Relaxed crystal structures

SrTi2SnO6 (R3m), relaxed in r2SCAN:
{"group": "R3m", "cell": {"a": 5.561, "c": 13.795}, "sites": [["Sr", "3a", 0, 0, 0], ["Ti", "3a", 0, 0, 0.2445], ["Ti", "3a", 0, 0, 0.751], ["Sn", "3a", 0, 0, 0.5213], ["O", "9b", 0.167, 0.833, 0.8161], ["O", "9b", 0.1724, 0.8276, 0.3092]]}

BaHg3Ti4O12 (Im-3), relaxed in r2SCAN:
{"group": "Im-3", "cell": {"a": 7.764}, "sites": [["Ba", "2a", 0, 0, 0], ["Hg", "6b", 0, 0.5, 0.5], ["Ti", "8c", 0.25, 0.25, 0.25], ["O", "24g", 0, 0.2857, 0.2092]]}

CaHg3Ti4O12 (Im-3), relaxed in r2SCAN:
{"group": "Im-3", "cell": {"a": 7.683}, "sites": [["Ca", "2a", 0, 0, 0], ["Hg", "6b", 0, 0.5, 0.5], ["Ti", "8c", 0.25, 0.25, 0.25], ["O", "24g", 0, 0.2813, 0.2029]]}

AgHg3Ti3NbO12 (R-3), relaxed in r2SCAN:
{"group": "R-3", "cell": {"a": 11.025, "c": 13.399}, "sites": [["Ag", "3a", 0, 0, 0], ["Ag", "3b", 0, 0, 0.5], ["Hg", "9d", 0.5, 0, 0.5], ["Hg", "9e", 0.5, 0, 0], ["Nb", "6c", 0, 0, 0.2424], ["Ti", "18f", -0.0059, 0.4987, 0.7502], ["O", "18f", 0.0036, 0.2494, 0.4795], ["O", "18f", 0.0249, 0.1598, 0.6645], ["O", "18f", 0.0509, 0.2766, 0.9688], ["O", "18f", 0.0641, 0.1666, 0.1614]]}

SrHg3Ti4O12 (R3), relaxed in r2SCAN:
{"group": "R3", "cell": {"a": 5.431, "c": 27.283}, "sites": [["Sr", "3a", 0, 0, 0.004], ["Hg", "3a", 0, 0, 0.2541], ["Hg", "3a", 0, 0, 0.5041], ["Hg", "3a", 0, 0, 0.7544], ["Ti", "3a", 0, 0, 0.1306], ["Ti", "3a", 0, 0, 0.3799], ["Ti", "3a", 0, 0, 0.6312], ["Ti", "3a", 0, 0, 0.88], ["O", "9b", 0.456, -0.0008, 0.0004], ["O", "9b", 0.5859, 0.0082, 0.2512], ["O", "9b", 0.4148, 0.0016, 0.5002], ["O", "9b", 0.5793, -0.0046, 0.7496]]}

SrHg3Ti4O12 (P63/mcm), relaxed in r2SCAN:
{"group": "P6_3/mcm", "cell": {"a": 5.351, "c": 22.3}, "sites": [["Sr", "2b", 0, 0, 0], ["Hg", "6g", 0.6562, 0, 0.25], ["Ti", "8h", "1/3", "2/3", 0.1068], ["O", "12k", 0.3946, 0, 0.0663], ["O", "12k", 0.6201, 0, 0.1619]]}

SrHg3Ti4O12 (C2/m), relaxed in r2SCAN:
{"group": "C2/m", "cell": {"a": 5.365, "b": 9.264, "c": 11.163, "beta": 84.31}, "sites": [["Sr", "2a", 0, 0, 0], ["Hg", "2d", 0, 0.5, 0.5], ["Hg", "4h", 0, 0.1696, 0.5], ["Ti", "8j", 0.9562, 0.334, 0.2147], ["O", "4i", 0.3666, 0, 0.1318], ["O", "8j", 0.7752, 0.1963, 0.1345], ["O", "4i", 0.5459, 0, 0.3238], ["O", "8j", 0.631, 0.3056, 0.3285]]}
